Relaxed structures from a DFT study of a free-standing (001) film of 4 cation layers cut from polar orthorhombic (Pca21) ZrO2; polar axis c, with 1 × (OH⁻ added on the positive face and H⁺ added on the negative face) per 27 Å² cell

They can include metastable forms, forms that only their symmetry keeps from distorting, and reference structures, such as a clean host or a free molecule. Many lattices were held, and may come from another functional. Learned potentials proposed many of the starting structures, and made any amorphous part.

A film (2 H, 17 O and 8 Zr atoms), relaxed in r2SCAN+rVV10:
27
Lattice="5.0622 0 0 0 5.2732 0 0 0 24.8" pbc="T T F"
H 1.453 2.068 6.988
O 2.164 1.395 7.087
O 0.346 3.309 7.705
O 4.443 0.509 8.167
Zr 3.766 2.344 8.357
Zr 1.19 5.099 8.369
O 2.683 3.866 9.338
O 2.225 1.24 9.623
O 4.586 2.042 10.317
O 0.432 4.607 10.318
Zr 3.677 0.152 10.765
Zr 1.378 2.775 10.839
O 2.755 3.997 11.992
O 2.333 1.356 12.119
O 4.661 0.612 12.7
O 0.436 3.251 12.759
Zr 1.336 5.083 13.314
Zr 3.788 2.391 13.382
O 2.723 3.864 14.502
O 2.307 1.197 14.627
O 4.705 1.909 15.3
O 0.317 4.533 15.283
Zr 1.482 2.813 15.814
Zr 3.566 0.042 15.876
O 2.62 4.031 17.021
O 2.424 1.45 17.185
H 2.841 2.054 17.812

A film (2 H, 17 O and 8 Zr atoms), relaxed in r2SCAN+rVV10:
27
Lattice="5.0622 0 0 0 5.2732 0 0 0 24.7" pbc="T T F"
H 1.455 2.108 6.986
O 2.166 1.436 7.085
O 0.35 3.35 7.716
O 4.447 0.552 8.162
Zr 3.766 2.385 8.359
Zr 1.192 5.142 8.373
O 2.687 3.91 9.345
O 2.228 1.282 9.62
O 4.587 2.081 10.319
O 0.434 4.654 10.324
Zr 3.676 0.193 10.771
Zr 1.376 2.815 10.839
O 2.759 4.034 11.999
O 2.331 1.396 12.11
O 4.655 0.659 12.717
O 0.434 3.294 12.754
Zr 1.332 5.122 13.32
Zr 3.776 2.447 13.375
O 2.726 3.909 14.512
O 2.312 1.264 14.606
O 4.691 1.963 15.337
O 0.321 4.572 15.272
Zr 3.57 0.112 15.839
Zr 1.49 2.873 15.864
O 2.575 4.143 17.022
O 2.349 1.447 17.2
H 1.944 0.739 17.714

A film (2 H, 17 O and 8 Zr atoms), relaxed in r2SCAN+rVV10:
27
Lattice="5.0622 0 0 0 5.2732 0 0 0 24.6" pbc="T T F"
O 2.074 1.403 6.988
H 0.901 2.607 7.055
O 0.253 3.304 7.363
O 4.42 0.483 8.027
Zr 3.554 2.256 8.104
Zr 1.207 5.189 8.15
O 2.614 3.849 9.077
O 2.192 1.235 9.464
O 4.549 2.057 10.116
O 0.422 4.616 10.132
Zr 3.692 0.165 10.58
Zr 1.317 2.796 10.663
O 2.734 4.016 11.789
O 2.31 1.378 11.936
O 4.643 0.635 12.506
O 0.411 3.276 12.575
Zr 1.325 5.11 13.118
Zr 3.756 2.413 13.186
O 2.704 3.891 14.307
O 2.287 1.224 14.437
O 4.684 1.936 15.105
O 0.298 4.562 15.094
Zr 1.459 2.842 15.621
Zr 3.548 0.071 15.686
O 2.6 4.06 16.828
O 2.408 1.482 16.995
H 2.827 2.093 17.612
